Relaxed structures: amorphous SiO2/HfO2 with an oxide layer of 75% P and 25% B

Each slab has the added oxide between SiO2 below and HfO2 above. Learned potentials melted, quenched and relaxed it. DFT then relaxed only its middle, for up to 12 steps.

A slab (B2Hf24O114P6Si24), relaxed in r2SCAN:
170
Lattice="10.5 0 0 0 10.5 0 0 0 30" pbc="T T F"
O 7.592 0.254 5.482
O 5.003 0.852 5.472
O 8.409 8.034 5.487
O 10.147 10.115 5.708
O 2.281 0.068 5.758
O 4.732 4.597 5.922
O 7.334 5.437 5.859
O 6.743 2.852 6.027
Si 8.635 9.6 6.009
Si 6.46 1.243 6.142
O 3.147 2.494 6.225
O 2.041 4.934 6.195
Si 3.574 0.929 6.27
O 9.927 5.965 6.292
Si 8.407 6.592 6.317
Si 6.264 4.363 6.477
Si 3.355 4.049 6.61
Si 0.918 10.482 6.656
Si 0.693 5.272 7.063
O 0.814 1.424 7.379
O 8.428 9.501 7.618
O 3.861 0.274 7.746
O 6.341 0.931 7.734
O 0.218 3.897 7.728
O 7.872 6.981 7.809
O 5.873 8.886 7.925
O 0.94 9.397 7.86
O 6.105 4.55 8.109
O 3.555 4.084 8.236
O 1.153 6.205 8.291
Si 7.405 8.448 8.314
Si 5.293 10.36 8.387
Si 0.314 2.493 8.469
O 9.287 2.164 8.862
Si 4.897 4.13 9.149
Si 0.321 9.403 9.398
O 9.538 10.316 9.742
O 5.191 2.7 9.845
Si 1.05 6.691 9.802
O 10.425 7.873 9.799
O 1.114 2.73 9.88
O 7.498 8.366 9.918
O 5.28 10.372 9.951
Si 9.015 1.263 10.25
O 4.822 5.259 10.284
O 2.363 7.487 10.422
O 1.512 9.918 10.393
O 0.611 5.312 10.537
O 7.487 1.611 10.626
Si 6.126 2.338 11.134
Si 1.101 3.862 11.06
Si 2.34 8.885 11.321
Si 7.208 7.999 11.45
Si 5.168 10.202 11.542
O 9.767 1.313 11.723
O 2.618 3.903 11.664
Si 5.62 5.244 11.704
O 6.576 6.529 11.659
O 3.745 9.502 11.773
O 6.377 3.792 11.852
O 5.371 1.229 12.075
O 6.292 9.177 12.068
O 8.632 8.016 12.258
O 0.17 3.532 12.359
O 1.886 6.187 12.571
Si 2.917 4.972 12.839
O 1.611 8.694 12.773
O 4.475 5.375 12.854
Si 10.186 2.146 13.044
Si 1.334 7.33 13.56
P 8.777 7.712 13.799
O 10.275 7.277 13.919
O 0.894 1.524 14.005
O 8.899 2.315 14.032
O 7.896 6.558 14.213
O 2.408 4.477 14.307
O 8.412 8.889 14.655
O 2.189 6.936 14.911
O 5.474 8.561 15.079
O 6.805 2.484 15.438
P 8.299 2.32 15.49
P 2.099 5.465 15.509
P 1.264 1.642 15.556
O 2.828 1.862 15.565
O 0.668 5.339 15.949
B 4.534 8.435 15.91
Hf 7.135 7.547 16.035
O 0.547 2.81 16.146
O 8.657 3.707 16.157
O 6.287 5.786 16.196
O 0.925 0.377 16.314
O 8.824 1.162 16.31
O 3.178 5.176 16.483
O 4.689 0.487 16.587
P 3.936 1.714 16.799
O 4.715 3.096 16.779
O 3.7 8.014 16.755
O 8.864 7.369 16.892
Hf 6.657 4.069 17.003
Hf 10.168 4.361 17.483
Hf 10.014 0.402 17.943
O 6.237 8.266 17.868
O 3.155 1.96 18.112
O 8.106 5.102 18.225
O 0.57 9.164 18.189
Hf 3.571 4.149 18.309
O 1.473 3.863 18.355
O 7.087 2.534 18.504
O 0.108 6 18.517
Hf 9.67 7.765 18.615
O 8.569 9.639 18.594
O 9.581 2.611 18.704
O 5.504 4.859 18.741
O 3.012 6.053 18.746
Hf 4.247 7.617 18.744
O 3.429 9.535 18.786
P 8.191 2.505 19.538
O 0.658 0.738 19.622
Hf 6.9 9.083 19.648
B 4.093 10.428 19.635
O 5.43 10.407 19.735
Hf 7.042 5.68 19.857
Hf 1.685 9.378 19.968
Hf 1.343 2.685 20.076
Hf 1.45 5.885 20.064
O 5.745 7.348 20.095
O 8.261 7.412 20.136
O 8.341 1.169 20.251
O 3.061 3.915 20.331
O 0.508 7.717 20.301
O 8.094 3.825 20.406
O 3.184 0.547 20.465
O 3.033 7.747 20.454
O 0.372 4.226 20.65
O 1.893 2.348 22.074
O 7.141 2.351 22.085
O 1.89 5.852 22.078
O 7.137 5.854 22.091
O 1.888 9.343 22.074
O 7.136 9.347 22.087
O 4.421 2.347 22.275
O 9.669 2.349 22.279
O 4.42 5.847 22.272
O 9.666 5.849 22.279
O 4.417 9.345 22.28
O 9.665 9.345 22.283
Hf 3.308 0.596 22.558
Hf 8.556 0.597 22.569
Hf 3.306 4.097 22.557
Hf 8.554 4.098 22.572
Hf 3.303 7.595 22.56
Hf 8.55 7.597 22.574
Hf 0.646 2.345 23.663
Hf 5.891 2.346 23.669
Hf 0.641 5.846 23.665
Hf 5.886 5.846 23.672
Hf 0.644 9.343 23.664
Hf 5.89 9.345 23.672
O 1.939 0.593 24.028
O 7.186 0.599 24.04
O 1.939 4.092 24.031
O 7.186 4.094 24.046
O 1.939 7.599 24.038
O 4.744 0.598 24.091
O 9.999 0.597 24.092
O 4.743 4.099 24.089
O 9.998 4.099 24.093
O 4.742 7.593 24.091
O 7.186 7.601 24.052
O 9.997 7.594 24.096

A slab (B2Hf24O114P6Si24), relaxed in r2SCAN:
170
Lattice="10.5 0 0 0 10.5 0 0 0 30" pbc="T T F"
O 1.678 7.81 5.158
O 2.26 10.498 5.39
O 1.025 2.388 5.6
O 9.948 6.637 5.623
O 1.518 5.007 5.655
O 4.038 8.484 5.81
O 7.526 5.428 5.929
Si 1.042 6.544 5.939
Si 2.509 8.99 5.916
Si 2.102 1.363 6.266
O 3.497 2.172 6.255
O 5.747 3.474 6.33
O 9.637 4.157 6.348
O 5.216 6.1 6.29
O 5.687 0.768 6.416
Si 0.705 3.779 6.375
Si 9.001 5.64 6.477
Si 6.244 4.941 6.776
Si 4.938 7.596 6.818
Si 4.978 2.168 6.87
O 6.199 8.6 7.09
O 1.365 6.654 7.538
O 2.074 9.091 7.468
Si 6.011 10.142 7.557
O 1.629 1.094 7.814
O 0.963 3.523 7.977
O 8.922 6.267 7.969
O 7.383 0.137 8.225
O 4.189 7.248 8.186
O 9.574 1.588 8.274
O 6.573 4.87 8.383
O 4.911 2.234 8.513
Si 1.471 7.997 8.464
Si 0.591 2.062 8.617
O 4.709 10.22 8.583
O 10.448 8.305 8.891
Si 8.236 1.189 9.093
Si 9.421 7.107 9.237
O 7.403 2.533 9.262
Si 4.606 1.018 9.606
Si 6.875 3.975 9.693
Si 3.869 7.421 9.786
O 2.275 7.679 9.806
O 8.17 7.8 10.001
O 0.871 2.181 10.191
O 10.11 6.081 10.305
O 8.714 0.652 10.546
O 3.3 1.411 10.508
O 5.525 3.818 10.521
O 2.919 3.994 10.558
O 4.341 6.142 10.622
O 4.436 8.677 10.594
O 7.984 4.622 10.652
O 5.647 0.456 10.758
Si 2.241 2.585 10.955
Si 4.297 4.629 11.152
Si 9.166 5.377 11.426
Si 5.39 9.531 11.541
Si 8.093 8.005 11.617
O 6.624 8.563 11.901
Si 8.836 0.259 12.101
O 9.083 9.161 12.17
O 10.015 4.323 12.294
O 8.492 6.585 12.306
O 1.767 2.84 12.502
O 7.378 0.646 12.808
O 4.412 4.491 12.751
O 6.023 2.72 12.91
O 9.917 0.962 13.044
O 4.712 9.823 12.978
Si 0.739 3.869 13.239
B 5.215 3.751 13.643
O 1.447 5.359 13.617
P 6.816 1.748 13.784
O 7.963 2.353 14.541
Si 5.204 9.934 14.499
O 0.263 3.223 14.621
O 5.871 0.925 14.704
O 3.269 6.836 14.706
P 2.276 5.786 14.847
Hf 9.861 1.503 14.935
O 5.304 3.787 14.914
O 6.093 8.813 15.243
O 2.808 4.344 15.284
O 3.92 9.799 15.479
O 0.869 0.394 15.553
O 1.228 6.131 16.021
O 8.487 0.316 16.223
O 3.381 1.982 16.213
P 3.044 3.411 16.497
O 5.423 6.299 16.471
Hf 2.431 0.053 16.597
O 10.137 7.896 16.763
O 2.077 8.394 16.885
Hf 4.993 8.382 16.863
P 1.018 7.33 17.061
O 1.741 3.448 17.285
O 4.184 4.105 17.365
O 9.688 2.004 17.526
P 8.664 0.855 17.624
P 4.929 5.49 17.63
Hf 8.54 8.098 18.038
O 6.614 8.47 17.952
O 3.967 9.82 18.113
O 3.913 6.442 18.31
O 1.643 0.64 18.367
O 7.322 1.202 18.353
O 8.704 6.225 18.404
O 1.081 6.672 18.468
O 9.229 10.16 18.492
O 6.016 5.079 18.623
Hf 0.992 2.557 18.951
O 9.93 3.967 19.709
O 2.311 4.267 19.669
O 9.413 8.148 19.942
Hf 2.974 10.263 19.88
Hf 2.675 6.444 20.014
O 9.872 1.736 20.123
B 9.15 2.909 20.143
Hf 9.714 6.058 20.081
Hf 6.46 1.261 20.201
O 2.828 8.325 20.176
O 2.381 1.868 20.279
O 5.26 2.946 20.364
O 7.793 3.001 20.421
Hf 6.381 4.657 20.548
Hf 9.765 10.06 20.571
O 4.707 0.411 20.829
Hf 3.379 3.358 20.964
O 4.444 5.443 21.002
O 1.101 10.375 21.029
O 7.92 0.282 21.079
O 8.001 5.711 21.065
O 1.01 6.059 21.078
O 2.805 4.3 22.725
O 6.307 4.3 22.726
O 9.807 4.302 22.728
O 2.807 9.55 22.714
O 6.304 9.553 22.714
O 9.807 9.556 22.712
O 2.806 1.576 22.908
O 6.306 1.577 22.912
O 9.806 1.581 22.91
O 2.807 6.824 22.919
O 6.307 6.825 22.918
O 9.807 6.827 22.908
Hf 1.056 0.462 23.196
Hf 4.555 0.461 23.194
Hf 8.056 0.463 23.195
Hf 1.056 5.71 23.209
Hf 4.556 5.71 23.21
Hf 8.057 5.709 23.21
Hf 2.806 3.042 24.304
Hf 6.306 3.042 24.306
Hf 9.807 3.043 24.308
Hf 2.807 8.299 24.301
Hf 6.308 8.299 24.3
Hf 9.807 8.297 24.295
O 1.056 1.893 24.727
O 4.555 1.894 24.724
O 8.056 1.894 24.728
O 1.058 4.336 24.681
O 4.555 4.336 24.679
O 8.055 4.335 24.682
O 1.052 7.148 24.73
O 4.557 7.149 24.733
O 8.06 7.15 24.73
O 1.055 9.588 24.666
O 4.554 9.589 24.668
O 8.053 9.589 24.664

A slab (B2Hf24O114P6Si24), relaxed in r2SCAN:
170
Lattice="10.5 0 0 0 10.5 0 0 0 30" pbc="T T F"
O 0.426 2.668 5.238
O 5.72 2.302 5.303
O 3.056 2.138 5.36
O 8.345 2.953 5.39
O 6.562 4.777 5.869
Si 6.883 3.196 5.998
Si 9.728 3.36 6.098
Si 4.426 1.811 6.151
Si 1.737 2.535 6.194
O 10.031 4.957 6.223
O 4.343 6.039 6.193
O 3.531 8.483 6.271
O 1.696 6.511 6.372
O 4.562 0.267 6.527
Si 3.181 6.99 6.773
Si 5.746 5.693 6.917
O 1.871 3.975 6.962
Si 0.891 5.282 7.064
O 1.403 1.349 7.27
O 6.633 6.939 7.405
Si 4.098 9.515 7.394
O 4.299 2.592 7.574
O 6.863 2.815 7.593
O 9.836 2.84 7.653
O 9.449 0.381 8.127
Si 0.095 1.511 8.225
O 5.412 4.876 8.279
O 5.341 8.984 8.283
Si 5.512 3.273 8.393
O 3.284 7.019 8.408
O 7.892 8.933 8.455
O 2.936 9.624 8.546
O 0.522 5.616 8.602
Si 6.588 8.017 8.61
Si 8.604 10.11 9.319
Si 2.729 8.249 9.363
O 0.427 1.923 9.741
O 1.171 7.89 9.653
O 5.27 2.722 9.849
Si 0.896 6.326 10.022
O 6.617 7.189 9.986
O 7.351 0.347 10.078
O 9.746 9.75 10.482
O 3.593 8.091 10.72
O 2.236 5.903 10.92
O 6.681 4.493 10.97
O 10.1 6.18 10.966
O 4.74 0.058 11.076
Si 6.508 6.099 11.177
Si 0.251 2.442 11.254
Si 5.678 3.258 11.321
O 1.94 9.983 11.25
Si 6.334 0.425 11.38
O 1.543 3.362 11.58
O 4.958 6.113 11.588
Si 3.487 6.722 11.598
Si 0.347 10.139 11.619
O 9.29 3.058 11.664
Si 3.362 0.01 11.96
O 6.326 1.935 11.953
O 0.249 1.128 12.149
O 4.269 3.67 12.051
O 7.771 6.465 12.149
Si 9.319 6.121 12.374
Si 2.852 3.049 12.5
O 6.988 9.987 12.492
O 3.039 1.47 12.564
O 10.452 9.421 13.046
P 8.936 3.418 13.217
O 9.666 4.813 13.222
O 3.291 7.083 13.18
O 5.818 8.086 13.316
O 3.608 9.63 13.27
O 7.512 3.569 13.523
O 10.033 7.122 13.455
B 6.758 9.158 13.596
Si 4.265 8.255 13.765
O 2.475 3.74 13.939
P 9.66 8.506 13.983
O 8.181 8.652 14.044
O 9.801 2.559 14.125
O 6.308 9.842 14.824
P 1.945 3.661 15.392
O 4.29 8.407 15.401
O 10.329 8.566 15.39
O 0.603 4.311 15.644
O 1.861 2.255 15.918
O 10.456 0.463 15.978
P 5.576 9.129 15.982
O 8.227 2.1 16.199
Hf 10.133 2.444 16.192
O 3.019 4.524 16.153
O 6.402 7.962 16.552
P 10.388 9.61 16.65
O 4.967 2.995 16.699
O 5.192 10.205 16.943
O 7.808 5.008 17.045
Hf 6.942 3.046 17.209
P 4.074 4.118 17.247
O 4.895 5.392 17.27
O 1.131 9.288 17.439
O 9.099 9.413 17.42
Hf 6.497 6.417 17.827
O 9.887 3.13 18.237
O 3.401 3.777 18.54
O 6.907 1.418 18.573
O 3.398 1.107 18.788
O 3.555 9.045 18.791
Hf 9.022 4.901 18.948
O 6.835 9.294 18.883
O 10.449 0.639 19.038
O 6.982 3.994 19.009
Hf 5.083 10.401 19.017
O 7.999 6.673 19.211
Hf 1.86 10.337 19.195
Hf 8.499 10.483 19.161
O 0.348 5.528 19.286
O 5.408 6.928 19.503
B 1.485 5.278 19.977
O 2.483 6.183 20.047
Hf 10.408 2.357 20.316
Hf 3.498 2.587 20.31
Hf 3.547 7.782 20.34
Hf 6.792 2.608 20.431
Hf 6.977 7.998 20.409
O 5.188 1.338 20.498
O 1.732 1.481 20.585
O 8.584 1.462 20.572
O 1.619 4.027 20.652
O 8.904 3.989 20.739
O 8.588 9.23 20.727
O 1.956 9.135 20.756
O 5.212 9.133 20.835
O 5.134 3.814 20.882
O 3.477 2.721 22.47
O 6.984 2.719 22.473
O 10.474 2.721 22.473
O 3.475 7.973 22.463
O 6.979 7.968 22.465
O 10.474 7.972 22.462
O 3.478 -0.001 22.659
O 10.474 -0.001 22.657
O 3.474 5.246 22.666
O 6.977 5.245 22.665
O 10.472 5.247 22.665
O 6.977 10.496 22.654
Hf 1.724 9.385 22.943
Hf 5.226 9.382 22.947
Hf 8.725 9.379 22.943
Hf 1.722 4.132 22.956
Hf 5.225 4.134 22.957
Hf 8.724 4.128 22.96
Hf 3.472 6.721 24.049
Hf 10.473 6.72 24.049
Hf 3.477 1.468 24.052
Hf 6.978 1.461 24.052
Hf 10.474 1.464 24.052
Hf 6.975 6.718 24.051
O 1.726 2.759 24.427
O 5.224 2.76 24.427
O 8.726 2.756 24.435
O 1.721 8.012 24.415
O 5.221 8.014 24.421
O 8.725 8.011 24.421
O 1.725 0.318 24.471
O 5.229 0.317 24.475
O 8.723 0.313 24.473
O 1.722 5.571 24.48
O 5.224 5.573 24.479
O 8.722 5.569 24.482

A slab (B2Hf24O114P6Si24), relaxed in r2SCAN:
170
Lattice="10.5 0 0 0 10.5 0 0 0 30" pbc="T T F"
O 8.34 2.939 5.245
O 9.342 5.638 5.484
O 2.795 9.296 5.675
O 4.373 0.968 5.833
O 0.444 3.66 5.843
O 0.24 7.899 5.808
Si 9.357 4.074 5.931
O 2.63 5.498 5.949
O 7.881 7.636 6.205
O 5.598 9.187 6.255
O 2.979 3.093 6.449
O 5.832 3.13 6.373
Si 9.432 7.019 6.352
Si 4.148 9.952 6.38
O 5.072 6.774 6.542
Si 1.552 8.604 6.548
Si 1.805 4.212 6.574
Si 4.413 2.364 6.681
Si 7.42 2.819 6.653
Si 6.339 7.835 6.819
Si 3.541 6.37 6.997
O 8.438 3.956 7.329
O 2.469 7.542 7.412
O 0.802 9.751 7.411
O 7.462 1.465 7.586
O 9.897 6.681 7.892
O 1.189 4.68 8.031
O 3.784 10.035 7.973
O 4.423 2.023 8.269
O 3.766 5.393 8.272
O 6.7 7.83 8.397
O 9.77 1.144 8.637
Si 0.62 0.262 8.65
O 1.883 1.278 8.651
Si 3.447 0.871 8.834
Si 0.252 5.694 8.892
Si 8.202 1.289 9.041
Si 4.196 5.617 9.8
O 7.864 2.637 9.86
O 9.713 4.964 9.916
O 5.788 5.857 9.902
Si 6.599 7.263 9.912
O 0.61 9.837 9.941
O 1.09 6.541 9.983
O 7.882 0.062 10.105
O 3.514 7.014 10.303
O 3.775 0.638 10.367
O 3.809 4.279 10.629
O 7.995 6.834 10.656
O 5.808 8.417 10.711
Si 2.101 7.06 11.123
Si 8.883 5.562 11.168
Si 7.5 2.881 11.42
Si 0.719 9.797 11.538
O 5.918 2.98 11.607
Si 8.146 0.007 11.752
O 1.46 8.382 11.786
Si 3.388 0.709 11.934
O 8.125 4.313 11.855
Si 4.474 3.583 11.954
O 1.786 0.399 12.08
O 9.68 9.985 12.083
O 8.047 1.573 12.234
Si 5.527 8.895 12.236
O 3.626 2.261 12.416
O 2.544 6.228 12.443
O 9.861 6.159 12.387
O 7.021 9.592 12.538
O 4.398 10.049 12.509
O 4.635 4.797 13.033
O 4.967 7.528 12.994
Si 3.929 6.267 13.329
P 9.904 6.345 13.938
O 10.328 7.844 14.165
O 8.518 6.091 14.507
O 2.642 0.797 14.615
O 0.488 5.516 14.576
O 2.164 3.407 14.838
O 3.443 6.273 14.85
P 2.822 2.146 15.323
B 10.113 8.564 15.354
O 4.337 2.357 15.478
O 7.244 3.133 15.637
O 3.893 9.019 15.592
O 0.601 9.377 15.807
Hf 2.097 5.231 15.911
O 6.269 7.984 15.862
O 8.927 8.399 15.982
O 7.536 0.784 16.316
Hf 2.334 10.08 16.302
Hf 7.779 6.296 16.459
P 5.01 8.542 16.52
P 8.033 2.204 16.601
O 2.09 1.704 16.686
O 9.542 2.233 16.692
Hf 5.467 3.38 16.803
O 3.763 4.543 17.002
O 9.141 5.245 17.235
O 6.174 5.272 17.201
O 1.656 6.907 17.157
O 0.844 4.324 17.312
Hf 7.714 9.433 17.283
O 5.536 9.825 17.268
O 4.435 7.587 17.544
O 7.358 2.755 17.96
B 10.201 4.849 18.078
O 7.883 7.468 18.075
O 4.563 1.994 18.157
Hf 0.635 2.387 18.165
O 2.999 10.114 18.209
O 8.963 10.37 18.359
Hf 4.551 5.862 18.569
P 1.423 6.812 18.687
O 9.799 3.683 18.97
O 0.158 5.98 18.964
O 2.393 3.094 19.067
P 3.813 2.715 19.348
O 2.682 6.187 19.31
O 1.191 8.201 19.314
Hf 5.065 10.495 19.299
O 0.908 0.841 19.36
O 6.674 9.264 19.413
O 4.7 3.953 19.601
O 6.542 1.286 19.945
O 5.805 6.482 19.879
Hf 7.973 3.293 19.959
Hf 2.032 9.884 20.01
Hf 7.658 7.083 20.077
Hf 8.151 -0.001 20.161
O 3.862 1.594 20.427
O 8.335 5.225 20.43
O 3.932 9.276 20.453
O 9.052 1.808 20.608
O 8.906 8.659 20.648
O 2.453 3.493 22.237
O 7.704 3.492 22.227
O 2.454 6.992 22.238
O 7.705 6.992 22.227
O 2.453 10.494 22.238
O 7.704 10.494 22.228
O 4.979 3.488 22.432
O 10.232 3.49 22.427
O 4.979 6.987 22.431
O 10.232 6.99 22.425
O 4.979 10.488 22.432
O 10.23 10.488 22.429
Hf 3.866 1.739 22.724
Hf 9.118 1.739 22.712
Hf 3.866 5.238 22.724
Hf 9.118 5.239 22.712
Hf 3.867 8.738 22.723
Hf 9.118 8.738 22.712
Hf 1.201 3.488 23.82
Hf 6.455 3.487 23.814
Hf 1.2 6.988 23.819
Hf 6.455 6.987 23.813
Hf 1.201 10.487 23.82
Hf 6.455 10.487 23.814
O 0.054 1.738 24.24
O 2.495 1.742 24.197
O 5.308 1.737 24.245
O 7.748 1.741 24.184
O 0.054 5.239 24.241
O 2.495 5.239 24.195
O 5.308 5.238 24.245
O 7.748 5.24 24.183
O 0.053 8.737 24.242
O 2.496 8.741 24.194
O 5.307 8.737 24.245
O 7.747 8.74 24.182

A slab (B2Hf24O114P6Si24), relaxed in r2SCAN:
170
Lattice="10.5 0 0 0 10.5 0 0 0 30" pbc="T T F"
O 6.88 1.986 5.304
O 9.453 3.037 5.294
O 0.9 5.006 5.398
O 8.8 5.603 5.519
O 7.811 8.13 5.54
O 8.746 0.333 5.677
O 3.539 5.602 5.696
O 6.226 5.941 5.798
Si 8.409 1.913 5.88
Si 9.922 4.499 5.914
O 1.839 7.519 5.908
O 4.389 0.881 5.957
O 4.967 3.49 6.003
Si 7.684 6.596 6.141
Si 5.539 1.998 6.227
Si 2.026 5.938 6.161
O 10.185 8.838 6.227
O 2.057 10.131 6.209
Si 4.941 5.082 6.314
Si 8.664 9.329 6.288
Si 1.22 8.806 6.651
Si 3.386 0.126 6.998
O 8.416 2.32 7.451
O 10.035 4.465 7.543
O 3.985 9.291 7.684
O 5.978 1.661 7.773
O 1.813 5.718 7.762
O 7.998 6.759 7.755
O 8.048 9.364 7.808
O 4.933 5.23 7.918
O 3.024 1.074 8.242
O 1.68 3.224 8.34
O 1.264 8.725 8.273
Si 0.859 4.606 8.457
O 5.887 7.891 8.466
Si 7.259 2.281 8.567
Si 7.469 8.053 8.607
Si 4.512 8.521 8.985
Si 2.815 2.405 9.093
O 6.78 3.715 9.148
Si 5.295 4.362 9.226
O 4.178 3.2 9.352
O 3.555 7.292 9.491
O 10.195 0.023 9.665
O 7.798 1.292 9.706
Si 0.871 9.388 9.722
O 0.448 4.929 9.994
O 8.022 8.028 10.081
O 4.874 9.316 10.389
O 2.201 1.937 10.504
O 5.19 5.401 10.457
O 2.135 10.059 10.546
Si 9.024 0.734 10.58
O 0.435 8.163 10.669
Si 3.865 6.292 10.755
B 2.485 0.757 11.093
O 2.717 5.239 11.127
O 9.602 1.984 11.419
Si 1.148 5.004 11.47
Si 8.03 8.563 11.596
O 8.459 10.12 11.613
O 5.618 1.328 11.945
Si 5.064 8.618 11.855
O 4.165 7.292 12.001
Si 0.148 7.766 12.222
O 6.581 8.298 12.214
O 3.131 0.859 12.312
O 0.877 3.657 12.323
O 0.711 6.266 12.384
O 9.059 7.693 12.438
P 4.601 0.809 12.845
Si 10.37 2.456 12.757
O 4.651 9.656 13.061
O 0.753 8.931 13.17
O 0.591 1.113 13.335
O 9.356 2.973 13.91
Si 0.897 10.231 14.116
O 4.615 1.122 14.341
O 2.323 10.231 14.79
B 9.383 3.788 15.006
O 10.477 4.679 15.081
O 9.517 7.049 15.066
O 3.633 7.842 15.127
O 1.478 6.588 15.226
Hf 4.154 9.827 15.278
O 10.366 10.109 15.396
P 10.474 6.134 15.664
O 8.501 3.736 16.011
P 2.828 6.868 15.959
O 6.065 9.308 16.02
O 3.593 5.562 16.222
O 8.801 1.139 16.579
O 8.523 9.154 16.554
P 9.546 10.339 16.657
P 7.058 8.858 17.066
O 10.474 6.054 17.211
O 3.651 10.356 17.154
O 7.089 7.345 17.253
O 2.52 7.376 17.383
O 3.764 2.32 17.799
Hf 8.412 2.793 17.776
O 10.337 10.246 17.95
P 3.484 0.892 18.225
Hf 3.518 5.789 18.296
O 6.601 1.924 18.364
O 6.902 9.596 18.39
O 10.207 3.316 18.469
O 5.269 4.696 18.639
O 8.041 4.606 18.702
O 4.926 7.262 18.713
O 1.927 4.657 18.762
Hf 6.789 6.146 18.86
O 2.128 0.757 18.981
Hf 10.111 5.202 18.981
O 4.511 0.645 19.404
Hf 5.138 2.83 19.371
O 8.712 1.582 19.599
O 8.694 6.881 19.592
Hf 7.06 0.509 19.94
Hf 10.463 0.666 19.861
O 3.38 5.976 20.477
O 8.82 9.789 20.466
O 3.51 2.703 20.63
Hf 4.517 7.71 20.599
Hf 2.136 4.218 20.666
O 0.52 5.489 20.839
O 6.371 6.532 20.846
O 3.458 9.288 20.849
Hf 2.861 0.626 20.982
O 6.192 2.131 20.953
O 0.997 2.27 20.985
Hf 8.188 8.054 21.041
O 6.324 9.217 21.032
O 0.981 9.954 21.034
O 4.551 0.707 22.681
O 9.8 0.704 22.678
O 4.55 4.204 22.682
O 9.799 4.2 22.674
O 4.55 7.705 22.681
O 9.798 7.703 22.674
O 1.83 0.703 22.872
O 7.08 0.709 22.876
O 1.83 4.206 22.869
O 7.079 4.207 22.875
O 1.829 7.704 22.874
O 7.079 7.708 22.881
Hf 0.715 2.454 23.155
Hf 5.964 2.457 23.165
Hf 0.717 5.953 23.156
Hf 5.967 5.957 23.166
Hf 0.717 9.454 23.157
Hf 5.968 9.458 23.164
Hf 3.303 0.704 24.265
Hf 8.554 0.706 24.264
Hf 3.301 4.204 24.265
Hf 8.555 4.204 24.262
Hf 3.303 7.703 24.266
Hf 8.557 7.704 24.265
O 4.6 2.454 24.641
O 9.852 2.455 24.634
O 4.601 5.956 24.64
O 9.853 5.952 24.631
O 9.853 9.45 24.633
O 4.601 9.454 24.637
O 2.158 2.457 24.681
O 7.409 2.458 24.689
O 2.158 5.954 24.686
O 7.411 5.955 24.692
O 2.158 9.455 24.687
O 7.411 9.46 24.691
